Relaxed structures from a DFT study of gaseous Co(OH)2; name: dihydroxocobalt

They can include metastable forms and fragments. An ion may have rearranged or come apart. Learned potentials proposed many of the starting structures.

The neutral form of Co(OH)2 (1 Co, 2 H and 2 O atoms, quartet), relaxed in ωB97X-D3(BJ):
5
pbc="F F F"
Co -0.001 -0.002 0
O 0.096 0.185 -1.744
H 0.84 0.182 -2.343
O -0.096 -0.187 1.744
H -0.839 -0.178 2.344

The cation of Co(OH)2 (1 Co, 2 H and 2 O atoms, charge +1, quintet), relaxed in ωB97X-D3(BJ):
5
pbc="F F F"
Co -0.131 -0.012 -0.04
O 0.336 0.112 -1.648
H 0.948 0.205 -2.388
O -0.629 -0.135 1.559
H -0.523 -0.17 2.518

The anion of Co(OH)2 (1 Co, 2 H and 2 O atoms, charge -1, triplet), relaxed in ωB97X-D3(BJ):
5
pbc="F F F"
Co 0.011 -0.005 0
O 0.021 -0.01 -1.845
H -0.22 -0.881 -2.176
O 0 0.006 1.846
H 0.188 0.89 2.175
